Relaxed crystal structures

CaPd3Sn2 (C2/m), relaxed in r2SCAN:
{"group": "C2/m", "cell": {"a": 17.722, "b": 4.229, "c": 10.243, "beta": 105.85}, "sites": [["Ca", "2a", 0, 0, 0], ["Ca", "4i", 0.1673, 0, 0.7125], ["Pd", "2d", 0, 0.5, 0.5], ["Pd", "4i", 0.0428, 0, 0.3279], ["Pd", "4i", 0.2146, 0, 0.3965], ["Pd", "4i", 0.3182, 0, 0.037], ["Pd", "4i", 0.3895, 0, 0.8105], ["Sn", "4i", 0.1909, 0, 0.1281], ["Sn", "4i", 0.3614, 0, 0.5422], ["Sn", "4i", 0.4569, 0, 0.2206]]}

LiPd2Sn (Fm-3m), relaxed in r2SCAN:
{"group": "Fm-3m", "cell": {"a": 6.298}, "sites": [["Li", "4a", 0, 0, 0], ["Pd", "8c", 0.25, 0.25, 0.25], ["Sn", "4b", 0.5, 0.5, 0.5]]}

YPdSn2 (Cmcm), relaxed in r2SCAN:
{"group": "Cmcm", "cell": {"a": 4.436, "b": 11.361, "c": 7.207}, "sites": [["Y", "4c", 0, 0.0781, 0.25], ["Pd", "4c", 0, 0.8132, 0.25], ["Sn", "8f", 0, 0.3655, 0.0387]]}

LiMgPdSn (F-43m), relaxed in r2SCAN:
{"group": "F-43m", "cell": {"a": 6.459}, "sites": [["Li", "4a", 0, 0, 0], ["Mg", "4c", 0.25, 0.25, 0.25], ["Pd", "4b", 0.5, 0.5, 0.5], ["Sn", "4d", 0.75, 0.75, 0.75]]}

CaPdSn (Pnma), relaxed in r2SCAN:
{"group": "Pnma", "cell": {"a": 7.354, "b": 4.632, "c": 7.978}, "sites": [["Ca", "4c", 0.0188, 0.25, 0.1893], ["Pd", "4c", 0.2932, 0.25, 0.8965], ["Sn", "4c", 0.1709, 0.25, 0.5753]]}

Nd3Pd5Sn5 (C2/m), relaxed in r2SCAN:
{"group": "C2/m", "cell": {"a": 17.567, "b": 4.57, "c": 14.337, "beta": 99.32}, "sites": [["Nd", "4i", 0.102, 0, 0.2146], ["Nd", "4i", 0.1357, 0, 0.5852], ["Nd", "4i", 0.1377, 0, 0.8727], ["Pd", "4i", 0.0348, 0, 0.3858], ["Pd", "4i", 0.2367, 0, 0.4284], ["Pd", "4i", 0.2399, 0, 0.0674], ["Pd", "4i", 0.2831, 0, 0.7593], ["Pd", "4i", 0.4918, 0, 0.0971], ["Sn", "2a", 0, 0, 0], ["Sn", "2d", 0, 0.5, 0.5], ["Sn", "4i", 0.2976, 0, 0.2604], ["Sn", "4i", 0.3474, 0, 0.5954], ["Sn", "4i", 0.3503, 0, 0.9474], ["Sn", "4i", 0.4686, 0, 0.2796]]}

TbPd2Sn (Fm-3m), relaxed in r2SCAN:
{"group": "Fm-3m", "cell": {"a": 6.76}, "sites": [["Tb", "4a", 0, 0, 0], ["Pd", "8c", 0.25, 0.25, 0.25], ["Sn", "4b", 0.5, 0.5, 0.5]]}

PrPdSn (P-62m), relaxed in r2SCAN:
{"group": "P-62m", "cell": {"a": 7.648, "c": 4.167}, "sites": [["Pr", "3f", 0.4135, 0, 0], ["Pd", "1a", 0, 0, 0], ["Pd", "2d", "1/3", "2/3", 0.5], ["Sn", "3g", 0.7508, 0, 0.5]]}
